Relaxed crystal structures

NaTlBr2 (I41/amd), relaxed in r2SCAN+rVV10:
{"group": "I4_1/amd", "origin": 2, "cell": {"a": 6.374, "c": 12.44}, "sites": [["Na", "4a", 0, 0.75, 0.125], ["Tl", "4b", 0, 0.25, 0.375], ["Br", "8e", 0, 0.25, 0.1069]]}

TlBr2 (I41/a), relaxed in r2SCAN+rVV10:
{"group": "I4_1/a", "origin": 2, "cell": {"a": 7.253, "c": 16.055}, "sites": [["Tl", "4a", 0, 0.25, 0.125], ["Tl", "4b", 0, 0.25, 0.625], ["Br", "16f", 0.1684, -0.0004, 0.2132]]}

LiTl3Br6 (Fm-3m), relaxed in r2SCAN+rVV10:
{"group": "Fm-3m", "cell": {"a": 10.674}, "sites": [["Tl", "4a", 0, 0, 0], ["Li", "4b", 0.5, 0.5, 0.5], ["Tl", "8c", 0.25, 0.25, 0.25], ["Br", "24e", 0.2544, 0, 0]]}

LiTl3Br6 (P-3m1), relaxed in r2SCAN+rVV10:
{"group": "P-3m1", "cell": {"a": 7.401, "c": 6.462}, "sites": [["Tl", "1a", 0, 0, 0], ["Li", "1b", 0, 0, 0.5], ["Tl", "2d", "1/3", "2/3", 0.825], ["Br", "6i", 0.1717, -0.1717, 0.2511]]}

Tl5Br13 (F23), relaxed in r2SCAN+rVV10:
{"group": "F23", "cell": {"a": 14.123}, "sites": [["Br", "4a", 0, 0, 0], ["Tl", "4b", 0.5, 0.5, 0.5], ["Tl", "16e", 0.1209, 0.1209, 0.1209], ["Br", "48h", 0.0074, 0.126, 0.2607]]}

Li5Tl3Br12 (P-1), relaxed in r2SCAN+rVV10:
{"group": "P-1", "cell": {"a": 8.608, "b": 8.778, "c": 8.451, "alpha": 106.42, "beta": 107.34, "gamma": 107.67}, "sites": [["Tl", "1a", 0, 0, 0], ["Tl", "2i", 0.2085, 0.7584, 0.5846], ["Li", "1h", 0.5, 0.5, 0.5], ["Li", "2i", 0.5626, 0.2162, 0.7322], ["Li", "2i", 0.7094, 0.5431, 0.1645], ["Br", "2i", 0.7258, 0.2363, 0.0813], ["Br", "2i", 0.0859, 0.7025, 0.235], ["Br", "2i", 0.2321, 0.0861, 0.7161], ["Br", "2i", 0.3857, 0.4627, 0.1571], ["Br", "2i", 0.1659, 0.3959, 0.478], ["Br", "2i", 0.4447, 0.1481, 0.3803]]}

TlMg2Br6 (P-1), relaxed in r2SCAN+rVV10:
{"group": "P-1", "cell": {"a": 8.513, "b": 8.865, "c": 8.454, "alpha": 105.96, "beta": 107.39, "gamma": 108.53}, "sites": [["Tl", "1a", 0, 0, 0], ["Tl", "1h", 0.5, 0.5, 0.5], ["Mg", "2i", 0.2035, 0.7624, 0.5907], ["Mg", "2i", 0.5988, 0.233, 0.7804], ["Br", "2i", 0.7381, 0.213, 0.0802], ["Br", "2i", 0.1012, 0.7145, 0.253], ["Br", "2i", 0.2565, 0.0862, 0.7053], ["Br", "2i", 0.3632, 0.4466, 0.148], ["Br", "2i", 0.1638, 0.4185, 0.5069], ["Br", "2i", 0.4539, 0.152, 0.3844]]}

Li3Tl3Br10 (P-1), relaxed in r2SCAN+rVV10:
{"group": "P-1", "cell": {"a": 6.729, "b": 8.778, "c": 8.262, "alpha": 105.11, "beta": 84.57, "gamma": 73.98}, "sites": [["Tl", "1a", 0, 0, 0], ["Tl", "2i", 0.6833, 0.7707, 0.3531], ["Li", "1e", 0.5, 0.5, 0], ["Li", "2i", 0.2188, 0.5767, 0.4345], ["Br", "2i", 0.0879, 0.6613, 0.1742], ["Br", "2i", 0.1625, 0.2791, 0.3671], ["Br", "2i", 0.2774, 0.9059, 0.5585], ["Br", "2i", 0.3751, 0.5418, 0.7214], ["Br", "2i", 0.461, 0.1858, 0.9253]]}

Li5Tl3Br12 (P-1), relaxed in r2SCAN+rVV10:
{"group": "P-1", "cell": {"a": 6.693, "b": 8.4, "c": 10.394, "alpha": 65.54, "beta": 90.04, "gamma": 96.12}, "sites": [["Tl", "1a", 0, 0, 0], ["Tl", "2i", 0.5739, 0.464, 0.1912], ["Li", "1f", 0.5, 0, 0.5], ["Li", "2i", 0.015, 0.2089, 0.3755], ["Li", "2i", 0.7278, 0.3629, 0.5851], ["Br", "2i", 0.7, 0.1529, 0.2365], ["Br", "2i", 0.38, 0.3117, 0.461], ["Br", "2i", 0.075, 0.4637, 0.6861], ["Br", "2i", 0.7787, 0.6242, 0.9255], ["Br", "2i", 0.463, 0.7745, 0.1549], ["Br", "2i", 0.1615, 0.9322, 0.379]]}

Li5Tl3Br12 (P1), relaxed in r2SCAN+rVV10:
{"group": "P1", "cell": {"a": 8.652, "b": 8.782, "c": 8.488, "alpha": 106.6, "beta": 107.54, "gamma": 107.18}, "sites": [["Tl", "1a", 0.044, 0.052, 0.044], ["Tl", "1a", 0.1894, 0.7283, 0.6111], ["Tl", "1a", 0.776, 0.2126, 0.4402], ["Li", "1a", 0.4903, 0.4809, 0.5383], ["Li", "1a", 0.546, 0.1852, 0.7584], ["Li", "1a", 0.4191, 0.7639, 0.3013], ["Li", "1a", 0.699, 0.5162, 0.1909], ["Li", "1a", 0.2762, 0.4307, 0.8611], ["Br", "1a", 0.7072, 0.2072, 0.1063], ["Br", "1a", 0.2546, 0.7351, 0.9425], ["Br", "1a", 0.0681, 0.6755, 0.2649], ["Br", "1a", 0.898, 0.273, 0.7924], ["Br", "1a", 0.2147, 0.0596, 0.7378], ["Br", "1a", 0.7429, 0.8834, 0.3143], ["Br", "1a", 0.3694, 0.4378, 0.1857], ["Br", "1a", 0.5918, 0.5033, 0.8693], ["Br", "1a", 0.1477, 0.3642, 0.5019], ["Br", "1a", 0.8151, 0.5714, 0.5451], ["Br", "1a", 0.4306, 0.1208, 0.407], ["Br", "1a", 0.5342, 0.8231, 0.6479]]}

TlMg2Br6 (P-1), relaxed in r2SCAN+rVV10:
{"group": "P-1", "cell": {"a": 6.731, "b": 8.403, "c": 10.051, "alpha": 85.4, "beta": 108.64, "gamma": 76.7}, "sites": [["Tl", "1a", 0, 0, 0], ["Tl", "1e", 0.5, 0.5, 0], ["Mg", "2i", 0.9698, 0.5717, 0.3063], ["Mg", "2i", 0.2346, 0.099, 0.4842], ["Br", "2i", 0.2259, 0.5865, 0.1546], ["Br", "2i", 0.4354, 0.0767, 0.3055], ["Br", "2i", 0.7127, 0.6074, 0.4662], ["Br", "2i", 0.953, 0.1408, 0.6189], ["Br", "2i", 0.1441, 0.6963, 0.768], ["Br", "2i", 0.3601, 0.2348, 0.9208]]}

TlMg2Br6 (P-1), relaxed in r2SCAN+rVV10:
{"group": "P-1", "cell": {"a": 6.537, "b": 8.961, "c": 10.102, "alpha": 63.07, "beta": 91.48, "gamma": 99.07}, "sites": [["Tl", "1a", 0, 0, 0], ["Mg", "2i", 0.5598, 0.4796, 0.1741], ["Tl", "1f", 0.5, 0, 0.5], ["Mg", "2i", 0.738, 0.3641, 0.5923], ["Br", "2i", 0.6979, 0.1755, 0.2399], ["Br", "2i", 0.3851, 0.324, 0.4566], ["Br", "2i", 0.0905, 0.4594, 0.6835], ["Br", "2i", 0.7723, 0.6183, 0.9288], ["Br", "2i", 0.4548, 0.7635, 0.151], ["Br", "2i", 0.1502, 0.9174, 0.3677]]}

LiTl2Br6 (P-1), relaxed in r2SCAN+rVV10:
{"group": "P-1", "cell": {"a": 6.804, "b": 8.498, "c": 10.113, "alpha": 85.66, "beta": 107.13, "gamma": 76.69}, "sites": [["Tl", "1a", 0, 0, 0], ["Tl", "1e", 0.5, 0.5, 0], ["Li", "2i", 0.9512, 0.5587, 0.2902], ["Tl", "2i", 0.209, 0.1277, 0.4713], ["Br", "2i", 0.2614, 0.5819, 0.1601], ["Br", "2i", 0.4671, 0.0693, 0.3036], ["Br", "2i", 0.7144, 0.5912, 0.4701], ["Br", "2i", 0.9135, 0.1549, 0.614], ["Br", "2i", 0.1184, 0.7171, 0.7784], ["Br", "2i", 0.3329, 0.2413, 0.9252]]}

LiTl2Br6 (P-1), relaxed in r2SCAN:
{"group": "P-1", "cell": {"a": 6.949, "b": 8.633, "c": 10.268, "alpha": 85.78, "beta": 106.94, "gamma": 76.55}, "sites": [["Tl", "1a", 0, 0, 0], ["Tl", "1e", 0.5, 0.5, 0], ["Li", "2i", 0.9461, 0.5553, 0.2926], ["Tl", "2i", 0.2062, 0.1253, 0.466], ["Br", "2i", 0.2768, 0.5879, 0.1612], ["Br", "2i", 0.4716, 0.0614, 0.3085], ["Br", "2i", 0.7222, 0.595, 0.4766], ["Br", "2i", 0.9172, 0.1541, 0.6107], ["Br", "2i", 0.1112, 0.7186, 0.7791], ["Br", "2i", 0.315, 0.2529, 0.9252]]}
